Relaxed structures from a DFT study of H2O adsorbed on Si-terminated IrSi(011) (axes b < a < c)

They can include metastable forms and reference structures, such as a clean host or a free molecule. Learned potentials proposed many of the starting structures, and made any amorphous part.

A slab (H2Ir48OSi48), relaxed in rev-vdW-DF2 with the first 48 atoms held:
99
Lattice="13.176 0 0 -5.5698 11.9409 0 0 0 22.5" pbc="T T F"
Si 6.923 2.416 6
Si -0.296 2.818 6
Si 2.237 5.401 6
Si 8.194 5.803 6
Si -2.449 8.386 6
Si 3.507 8.788 6
Si 6.04 11.371 6
Si -1.179 11.774 6
Ir 0.398 0.6 6.788
Ir 4.62 2.107 6.788
Ir 8.888 3.585 6.788
Ir -0.066 5.092 6.788
Ir 4.201 6.571 6.788
Ir 8.423 8.078 6.788
Ir -0.485 9.556 6.788
Ir 3.737 11.063 6.788
Ir 6.696 0.194 7.05
Ir 10.963 1.672 7.05
Ir 2.009 3.179 7.05
Ir 6.277 4.657 7.05
Ir -2.677 6.164 7.05
Ir 1.59 7.643 7.05
Ir 5.812 9.15 7.05
Ir -3.096 10.628 7.05
Si 2.703 0.961 7.837
Si 8.66 1.364 7.837
Si 11.193 3.947 7.837
Si 3.973 4.349 7.837
Si 6.506 6.932 7.837
Si -0.713 7.334 7.837
Si 1.82 9.917 7.837
Si 7.777 10.319 7.837
Si 12.434 0.724 8.916
Si 5.215 1.126 8.916
Si 7.747 3.709 8.916
Si 0.528 4.111 8.916
Si 3.061 6.694 8.916
Si 9.018 7.096 8.916
Si -1.625 9.68 8.916
Si 4.331 10.082 8.916
Ir 10.131 0.415 9.704
Ir 1.222 1.894 9.704
Ir 5.444 3.401 9.704
Ir 9.712 4.879 9.704
Ir 0.758 6.386 9.704
Ir 5.025 7.864 9.704
Ir -3.929 9.371 9.704
Ir 0.339 10.849 9.704
Ir 7.524 1.503 9.913
Ir -1.375 2.977 9.913
Ir 2.839 4.489 9.916
Ir 7.114 5.962 9.911
Ir -1.852 7.475 9.91
Ir 2.429 8.948 9.898
Ir 6.64 10.459 9.912
Ir -2.258 11.932 9.91
Si 3.511 2.272 10.747
Si 9.507 2.651 10.746
Si -1.182 5.264 10.729
Si 4.82 5.638 10.74
Si 7.314 8.243 10.746
Si 0.13 8.626 10.727
Si 2.63 11.227 10.743
Si -4.553 11.607 10.739
Si 0.115 2.133 11.881
Si 6.143 2.496 11.882
Si 8.602 5.127 11.884
Si 1.446 5.483 11.891
Si 3.926 8.115 11.877
Si -3.236 8.46 11.882
Si -0.768 11.098 11.886
Si 5.259 11.455 11.884
Ir 1.619 7.828 12.545
Ir 6.849 0.281 12.594
Ir 10.983 1.85 12.594
Ir 2.16 3.272 12.607
Ir 6.293 4.837 12.582
Ir -2.521 6.249 12.595
Ir 5.97 9.243 12.6
Ir -3.073 10.801 12.578
Ir 4.203 1.347 12.806
Ir 8.375 2.884 12.804
Ir -0.492 4.319 12.77
Ir 3.686 5.868 12.809
Ir 8.003 7.316 12.807
Ir -1.001 8.835 12.787
Ir 3.319 10.3 12.802
Ir 7.499 11.834 12.803
Si 9.103 0.641 13.407
Si 1.869 1.052 13.414
Si 4.416 3.633 13.411
Si 10.356 4.042 13.422
Si -0.279 6.613 13.427
Si 5.666 7.027 13.417
Si 8.223 9.598 13.414
Si 0.981 9.995 13.407
H 1.214 6.895 15.235
O 0.33 6.447 15.301
H 0.512 5.486 15.429

A slab (H2Ir48OSi48), relaxed in rev-vdW-DF2 with the first 48 atoms held:
99
Lattice="13.176 0 0 -5.5698 11.9409 0 0 0 22.5" pbc="T T F"
Si 6.923 2.416 6
Si -0.296 2.818 6
Si 2.237 5.401 6
Si 8.194 5.803 6
Si -2.449 8.386 6
Si 3.507 8.788 6
Si 6.04 11.371 6
Si -1.179 11.774 6
Ir 0.398 0.6 6.788
Ir 4.62 2.107 6.788
Ir 8.888 3.585 6.788
Ir -0.066 5.092 6.788
Ir 4.201 6.571 6.788
Ir 8.423 8.078 6.788
Ir -0.485 9.556 6.788
Ir 3.737 11.063 6.788
Ir 6.696 0.194 7.05
Ir 10.963 1.672 7.05
Ir 2.009 3.179 7.05
Ir 6.277 4.657 7.05
Ir -2.677 6.164 7.05
Ir 1.59 7.643 7.05
Ir 5.812 9.15 7.05
Ir -3.096 10.628 7.05
Si 2.703 0.961 7.837
Si 8.66 1.364 7.837
Si 11.193 3.947 7.837
Si 3.973 4.349 7.837
Si 6.506 6.932 7.837
Si -0.713 7.334 7.837
Si 1.82 9.917 7.837
Si 7.777 10.319 7.837
Si 12.434 0.724 8.916
Si 5.215 1.126 8.916
Si 7.747 3.709 8.916
Si 0.528 4.111 8.916
Si 3.061 6.694 8.916
Si 9.018 7.096 8.916
Si -1.625 9.68 8.916
Si 4.331 10.082 8.916
Ir 10.131 0.415 9.704
Ir 1.222 1.894 9.704
Ir 5.444 3.401 9.704
Ir 9.712 4.879 9.704
Ir 0.758 6.386 9.704
Ir 5.025 7.864 9.704
Ir -3.929 9.371 9.704
Ir 0.339 10.849 9.704
Ir 7.526 1.508 9.917
Ir -1.372 2.98 9.905
Ir 2.838 4.49 9.912
Ir 7.114 5.962 9.912
Ir -1.847 7.476 9.915
Ir 2.426 8.946 9.911
Ir 6.642 10.46 9.911
Ir -2.259 11.934 9.914
Si 3.51 2.275 10.747
Si 9.518 2.651 10.731
Si -1.174 5.261 10.747
Si 4.819 5.638 10.746
Si 7.317 8.244 10.745
Si 0.134 8.623 10.75
Si 2.626 11.231 10.736
Si -4.555 11.61 10.747
Si 0.119 2.156 11.883
Si 6.135 2.505 11.881
Si 8.61 5.144 11.885
Si 1.46 5.497 11.885
Si 3.92 8.12 11.881
Si -3.225 8.479 11.884
Si -0.768 11.107 11.885
Si 5.26 11.468 11.89
Ir 6.854 0.295 12.597
Ir 10.986 1.868 12.582
Ir 2.169 3.285 12.6
Ir 6.303 4.845 12.591
Ir -2.52 6.266 12.603
Ir 1.616 7.836 12.599
Ir 5.973 9.255 12.59
Ir -3.074 10.819 12.593
Ir 4.204 1.357 12.811
Ir 8.368 2.88 12.775
Ir -0.481 4.344 12.806
Ir 3.697 5.88 12.811
Ir 8.011 7.33 12.811
Ir -0.992 8.866 12.811
Ir 3.322 10.314 12.784
Ir 7.495 11.851 12.812
Si 9.104 0.656 13.435
Si 1.868 1.07 13.417
Si 4.42 3.643 13.416
Si 10.35 4.043 13.415
Si -0.265 6.625 13.411
Si 5.677 7.04 13.413
Si 8.224 9.615 13.414
Si 0.988 10.03 13.425
O 9.091 0.694 15.422
H 8.184 0.425 15.691
H 9.215 1.63 15.694

A slab (H2Ir48OSi48), relaxed in rev-vdW-DF2 with the first 48 atoms held:
99
Lattice="13.176 0 0 -5.5698 11.9409 0 0 0 22.5" pbc="T T F"
Si 6.923 2.416 6
Si -0.296 2.818 6
Si 2.237 5.401 6
Si 8.194 5.803 6
Si -2.449 8.386 6
Si 3.507 8.788 6
Si 6.04 11.371 6
Si -1.179 11.774 6
Ir 0.398 0.6 6.788
Ir 4.62 2.107 6.788
Ir 8.888 3.585 6.788
Ir -0.066 5.092 6.788
Ir 4.201 6.571 6.788
Ir 8.423 8.078 6.788
Ir -0.485 9.556 6.788
Ir 3.737 11.063 6.788
Ir 6.696 0.194 7.05
Ir 10.963 1.672 7.05
Ir 2.009 3.179 7.05
Ir 6.277 4.657 7.05
Ir -2.677 6.164 7.05
Ir 1.59 7.643 7.05
Ir 5.812 9.15 7.05
Ir -3.096 10.628 7.05
Si 2.703 0.961 7.837
Si 8.66 1.364 7.837
Si 11.193 3.947 7.837
Si 3.973 4.349 7.837
Si 6.506 6.932 7.837
Si -0.713 7.334 7.837
Si 1.82 9.917 7.837
Si 7.777 10.319 7.837
Si 12.434 0.724 8.916
Si 5.215 1.126 8.916
Si 7.747 3.709 8.916
Si 0.528 4.111 8.916
Si 3.061 6.694 8.916
Si 9.018 7.096 8.916
Si -1.625 9.68 8.916
Si 4.331 10.082 8.916
Ir 10.131 0.415 9.704
Ir 1.222 1.894 9.704
Ir 5.444 3.401 9.704
Ir 9.712 4.879 9.704
Ir 0.758 6.386 9.704
Ir 5.025 7.864 9.704
Ir -3.929 9.371 9.704
Ir 0.339 10.849 9.704
Ir 7.525 1.505 9.912
Ir -1.375 2.977 9.912
Ir 2.839 4.491 9.915
Ir 7.113 5.961 9.911
Ir -1.848 7.475 9.911
Ir 2.428 8.949 9.914
Ir 6.643 10.464 9.917
Ir -2.255 11.936 9.905
Si 3.513 2.276 10.747
Si 9.505 2.653 10.746
Si -1.172 5.259 10.746
Si 7.312 8.246 10.737
Si 0.131 8.624 10.747
Si 2.627 11.231 10.747
Si -4.541 11.606 10.731
Si 4.821 5.638 10.75
Si 0.12 2.16 11.885
Si 6.147 2.513 11.885
Si 8.607 5.135 11.881
Si 1.462 5.495 11.884
Si 3.919 8.123 11.885
Si -3.229 8.484 11.89
Si -0.764 11.112 11.883
Si 5.252 11.462 11.881
Ir 6.856 0.3 12.6
Ir 10.989 1.861 12.591
Ir 2.167 3.282 12.603
Ir 6.303 4.852 12.6
Ir -2.517 6.27 12.591
Ir 1.613 7.834 12.594
Ir 5.971 9.251 12.597
Ir -3.073 10.824 12.581
Ir 4.206 1.36 12.806
Ir 8.384 2.896 12.812
Ir -0.478 4.346 12.811
Ir 3.695 5.882 12.811
Ir 8.009 7.33 12.784
Ir -0.994 8.867 12.813
Ir 3.321 10.314 12.812
Ir 7.485 11.836 12.775
Si 9.107 0.658 13.416
Si 1.861 1.058 13.415
Si 4.422 3.64 13.412
Si 10.364 4.055 13.413
Si -0.265 6.63 13.414
Si 5.675 7.045 13.426
Si 8.222 9.613 13.435
Si 0.985 10.026 13.417
O 8.21 9.654 15.422
H 7.3 9.396 15.692
H -4.835 10.591 15.691

A slab (H2Ir48OSi48), relaxed in rev-vdW-DF2 with the first 48 atoms held:
99
Lattice="13.176 0 0 -5.5698 11.9409 0 0 0 22.5" pbc="T T F"
Si 6.923 2.416 6
Si -0.296 2.818 6
Si 2.237 5.401 6
Si 8.194 5.803 6
Si -2.449 8.386 6
Si 3.507 8.788 6
Si 6.04 11.371 6
Si -1.179 11.774 6
Ir 0.398 0.6 6.788
Ir 4.62 2.107 6.788
Ir 8.888 3.585 6.788
Ir -0.066 5.092 6.788
Ir 4.201 6.571 6.788
Ir 8.423 8.078 6.788
Ir -0.485 9.556 6.788
Ir 3.737 11.063 6.788
Ir 6.696 0.194 7.05
Ir 10.963 1.672 7.05
Ir 2.009 3.179 7.05
Ir 6.277 4.657 7.05
Ir -2.677 6.164 7.05
Ir 1.59 7.643 7.05
Ir 5.812 9.15 7.05
Ir -3.096 10.628 7.05
Si 2.703 0.961 7.837
Si 8.66 1.364 7.837
Si 11.193 3.947 7.837
Si 3.973 4.349 7.837
Si 6.506 6.932 7.837
Si -0.713 7.334 7.837
Si 1.82 9.917 7.837
Si 7.777 10.319 7.837
Si 12.434 0.724 8.916
Si 5.215 1.126 8.916
Si 7.747 3.709 8.916
Si 0.528 4.111 8.916
Si 3.061 6.694 8.916
Si 9.018 7.096 8.916
Si -1.625 9.68 8.916
Si 4.331 10.082 8.916
Ir 10.131 0.415 9.704
Ir 1.222 1.894 9.704
Ir 5.444 3.401 9.704
Ir 9.712 4.879 9.704
Ir 0.758 6.386 9.704
Ir 5.025 7.864 9.704
Ir -3.929 9.371 9.704
Ir 0.339 10.849 9.704
Ir 7.522 1.506 9.911
Ir -1.374 2.98 9.899
Ir 2.838 4.49 9.914
Ir 7.115 5.964 9.911
Ir -1.847 7.475 9.914
Ir 2.428 8.949 9.914
Ir 6.644 10.461 9.917
Ir -2.258 11.934 9.912
Si 3.512 2.274 10.75
Si 9.505 2.656 10.732
Si -1.173 5.258 10.747
Si 4.821 5.638 10.743
Si 2.621 11.236 10.733
Si -4.552 11.609 10.745
Si 7.315 8.245 10.751
Si 0.135 8.623 10.75
Si 0.13 2.155 11.879
Si 6.144 2.502 11.884
Si 8.612 5.139 11.887
Si 1.463 5.496 11.886
Si 3.926 8.114 11.882
Si -3.223 8.478 11.884
Si -0.762 11.109 11.886
Si 5.256 11.466 11.892
Ir 6.86 0.291 12.6
Ir 11 1.87 12.554
Ir 2.173 3.284 12.607
Ir 6.308 4.842 12.585
Ir -2.518 6.263 12.601
Ir 1.617 7.831 12.601
Ir 5.971 9.255 12.614
Ir -3.072 10.819 12.588
Ir 4.207 1.356 12.812
Ir 8.379 2.876 12.794
Ir -0.477 4.341 12.807
Ir 3.703 5.875 12.809
Ir 8.013 7.329 12.812
Ir -0.99 8.866 12.811
Ir 3.319 10.3 12.774
Ir 7.496 11.85 12.815
Si 9.103 0.654 13.433
Si 1.87 1.068 13.42
Si 4.428 3.639 13.417
Si 10.361 4.037 13.412
Si -0.263 6.623 13.41
Si 5.68 7.035 13.417
Si 8.227 9.615 13.414
Si 0.992 10.025 13.425
O 9.717 0.463 15.308
H 10.599 0.913 15.254
H 4.332 11.44 15.406
